Relaxed point defects in Cd5TeSe4 (P3m1)

Each is one defect in a periodic cell, named by the atoms that it adds and removes. Nearby atoms may have rearranged, and its site needn't be the most stable one. Unless it was free, the lattice is the bulk crystal's, which may come from another functional.

One interstitial Cu atom (Cd40CuSe32Te8, atomic moments summing to 0.5 μB), relaxed in r2SCAN+rVV10:
81
Lattice="8.7477 0 0 4.3739 7.5757 0 0 0 35.7115" pbc="T T T"
Cd 8.75 0.019 0.023
Cd 4.396 0.023 0.055
Cd 2.207 3.818 0.052
Cd 6.586 3.815 0.072
Se 4.374 2.534 0.885
Se 8.757 2.525 0.879
Se 6.554 6.333 0.877
Se 10.936 6.323 0.894
Cd 4.332 2.491 3.524
Cd 8.709 2.488 3.52
Cd 6.518 6.283 3.517
Cd 10.894 6.28 3.532
Se 6.539 3.77 4.344
Se 10.91 3.767 4.352
Se 8.722 7.556 4.351
Se 13.098 7.556 4.353
Cd 0.041 0.034 6.991
Cd 4.412 0.031 6.99
Cd 2.225 3.82 6.99
Cd 6.599 3.82 6.984
Se 4.396 2.543 7.815
Se 8.77 2.545 7.818
Se 6.584 6.33 7.818
Se 10.958 6.332 7.817
Cd 4.338 2.497 10.453
Cd 8.72 2.497 10.456
Cd 6.529 6.29 10.457
Cd 10.903 6.287 10.454
Se 6.544 3.774 11.267
Se 10.92 3.778 11.284
Se 8.734 7.564 11.283
Se 13.104 7.563 11.284
Cd 0.033 0.032 13.923
Cd 4.422 0.032 13.921
Cd 2.227 3.832 13.922
Cd 6.593 3.818 13.9
Se 4.396 2.545 14.744
Se 8.766 2.55 14.728
Se 6.586 6.328 14.726
Se 10.958 6.334 14.774
Cd 4.342 2.497 17.379
Cd 8.71 2.512 17.361
Cd 6.542 6.276 17.359
Cd 10.903 6.284 17.422
Se 6.544 3.776 18.233
Se 10.916 3.76 18.215
Se 4.382 7.575 18.177
Se 8.721 7.567 18.218
Cd 0.039 0.034 20.803
Cd 4.357 0.035 20.861
Cd 2.205 3.763 20.857
Cd 6.603 3.821 20.87
Se 10.941 6.316 21.517
Se 4.394 2.538 21.72
Se 8.75 2.516 21.751
Se 6.549 6.326 21.751
Cd 11.474 6.58 24.077
Cd 4.368 2.503 24.344
Cd 8.735 2.612 24.377
Cd 6.689 6.235 24.372
Te 10.948 4.052 25.413
Te 9.029 7.435 25.4
Te 6.529 3.76 25.586
Te 0.356 0.176 25.752
Cu 2.616 1.476 26.099
Cd 4.146 0.053 28.223
Cd 2.128 3.626 28.245
Cd 6.525 3.783 28.435
Cd 12.932 7.49 28.55
Se 10.695 6.205 29.076
Se 4.325 2.504 29.215
Se 8.665 2.468 29.234
Se 6.44 6.28 29.25
Cd 10.838 6.257 31.701
Cd 4.257 2.44 31.853
Cd 8.675 2.487 31.868
Cd 6.486 6.223 31.882
Te 13.021 7.513 32.924
Te 6.467 3.704 32.987
Te 10.87 3.79 32.956
Te 8.703 7.501 32.963

One interstitial Cu atom (Cd90CuSe72Te18, charge +1), relaxed in r2SCAN+rVV10:
181
Lattice="13.1216 0 0 6.5608 11.3636 0 0 0 35.7115" pbc="T T T"
Cd 8.759 0.009 0.002
Cd 2.205 3.801 0.04
Cd 6.593 3.778 0.014
Cd 10.934 3.776 0.017
Cd 4.392 7.566 0.033
Cd 13.145 7.555 0.041
Cd 4.46 0.038 0.12
Cd 13.067 0.041 0.127
Cd 8.764 7.511 0.072
Se 4.387 2.545 0.883
Se 8.758 2.51 0.871
Se 13.131 2.549 0.884
Se 6.566 6.293 0.874
Se 10.955 6.29 0.875
Se 15.327 6.311 0.889
Se 8.755 10.075 0.896
Se 13.151 10.077 0.873
Se 17.484 10.086 0.874
Cd 4.365 2.536 3.545
Cd 8.734 2.503 3.529
Cd 13.108 2.537 3.546
Cd 6.542 6.294 3.535
Cd 10.936 6.289 3.534
Cd 15.299 6.298 3.547
Cd 13.126 10.069 3.536
Cd 17.469 10.075 3.537
Cd 8.74 10.108 3.687
Se 4.389 0.003 4.344
Se 13.097 0.005 4.345
Se 8.746 7.563 4.337
Se 6.564 3.78 4.364
Se 10.917 3.776 4.364
Se 15.302 3.779 4.37
Se 4.371 7.563 4.364
Se 13.115 7.559 4.364
Se 15.3 11.352 4.362
Cd 0.008 0.017 7.021
Cd 4.396 0.016 7.021
Cd 8.762 0.011 7.028
Cd 2.203 3.802 7.036
Cd 6.58 3.8 7.029
Cd 10.947 3.799 7.029
Cd 4.391 7.587 7.03
Cd 8.765 7.583 7.014
Cd 13.137 7.585 7.03
Se 4.386 2.533 7.84
Se 8.759 2.53 7.844
Se 13.131 2.534 7.839
Se 6.576 6.322 7.838
Se 10.943 6.321 7.839
Se 15.321 6.322 7.844
Se 8.758 10.11 7.819
Se 13.131 10.107 7.839
Se 17.507 10.109 7.839
Cd 4.362 2.512 10.498
Cd 8.735 2.512 10.5
Cd 13.108 2.512 10.497
Cd 6.55 6.301 10.497
Cd 10.921 6.3 10.497
Cd 15.296 6.3 10.501
Cd 8.736 10.089 10.483
Cd 13.109 10.088 10.497
Cd 17.483 10.088 10.497
Se 6.553 3.78 11.305
Se 10.927 3.779 11.305
Se 15.3 3.778 11.304
Se 4.367 7.566 11.305
Se 8.741 7.571 11.302
Se 13.113 7.566 11.305
Se 6.555 11.353 11.301
Se 10.925 11.354 11.302
Se 15.301 11.353 11.305
Cd 0.017 0.009 13.951
Cd 4.389 0.009 13.951
Cd 8.764 0.008 13.954
Cd 2.203 3.796 13.953
Cd 6.576 3.798 13.954
Cd 10.951 3.797 13.954
Cd 4.391 7.585 13.953
Cd 8.764 7.586 13.952
Cd 13.137 7.585 13.953
Se 4.385 2.529 14.771
Se 8.759 2.53 14.768
Se 13.133 2.529 14.771
Se 6.573 6.319 14.771
Se 10.945 6.318 14.771
Se 15.32 6.318 14.768
Se 8.759 10.106 14.773
Se 13.132 10.106 14.771
Se 17.507 10.106 14.771
Cd 4.361 2.506 17.416
Cd 8.735 2.507 17.412
Cd 13.109 2.506 17.417
Cd 6.549 6.294 17.417
Cd 10.921 6.294 17.417
Cd 15.296 6.294 17.413
Cd 8.735 10.083 17.419
Cd 13.108 10.083 17.416
Cd 17.483 10.083 17.416
Se 2.18 3.774 18.246
Se 6.554 3.773 18.246
Se 10.926 3.773 18.246
Se 4.365 7.561 18.246
Se 8.74 7.561 18.25
Se 13.115 7.561 18.246
Se 6.553 11.349 18.25
Se 10.927 11.349 18.249
Se 15.301 11.35 18.246
Cd 0.017 0.002 20.894
Cd 4.393 0.003 20.893
Cd 8.764 0.005 20.889
Cd 2.205 3.796 20.89
Cd 6.582 3.788 20.89
Cd 10.948 3.787 20.889
Cd 4.387 7.576 20.889
Cd 8.766 7.578 20.894
Cd 13.144 7.576 20.889
Se 4.386 2.527 21.725
Se 8.76 2.522 21.741
Se 13.135 2.526 21.724
Se 6.57 6.31 21.724
Se 10.951 6.308 21.723
Se 15.321 6.312 21.743
Se 8.761 10.1 21.728
Se 13.136 10.096 21.727
Se 17.504 10.097 21.726
Cd 4.363 2.507 24.348
Cd 13.104 2.504 24.346
Cd 6.535 6.272 24.347
Cd 10.936 6.269 24.346
Cd 17.465 10.062 24.35
Cd 8.734 2.489 24.369
Cd 15.294 6.282 24.37
Cd 8.736 10.069 24.354
Cd 13.119 10.062 24.35
Te 2.176 3.755 25.494
Te 6.552 3.76 25.503
Te 10.926 3.757 25.502
Te 4.369 7.548 25.503
Te 8.74 7.536 25.46
Te 13.109 7.548 25.503
Te 10.934 11.341 25.468
Te 15.297 11.331 25.511
Te 19.663 11.337 25.462
Cd 8.774 7.519 28.25
Cd 4.443 0.021 28.257
Cd 13.1 0.022 28.251
Cd 2.21 3.783 28.292
Cd 6.584 3.787 28.304
Cd 10.96 3.78 28.304
Cd 4.405 7.57 28.304
Cd 13.137 7.564 28.303
Cd 15.326 11.338 28.314
Se 8.765 10.094 29.007
Se 8.764 2.505 29.135
Se 15.328 6.304 29.144
Se 4.39 2.519 29.156
Se 13.143 2.514 29.159
Se 6.586 6.305 29.167
Se 10.948 6.298 29.165
Se 13.127 10.082 29.178
Se 17.52 10.09 29.173
Cd 8.754 10.065 31.553
Cd 8.727 2.459 31.751
Cd 13.123 2.513 31.78
Cd 4.342 2.554 31.776
Cd 10.91 6.249 31.791
Cd 6.582 6.284 31.793
Cd 15.31 6.275 31.76
Cd 13.11 9.984 31.802
Cd 17.47 10.008 31.797
Te 10.908 3.722 32.916
Te 6.57 3.752 32.912
Te 15.289 3.77 32.944
Te 4.38 7.506 32.936
Te 13.112 7.49 32.942
Te 8.761 7.618 32.937
Te 6.58 11.332 32.948
Te 15.293 11.31 32.904
Te 10.928 11.358 32.939
Cu 8.782 10.499 34.215
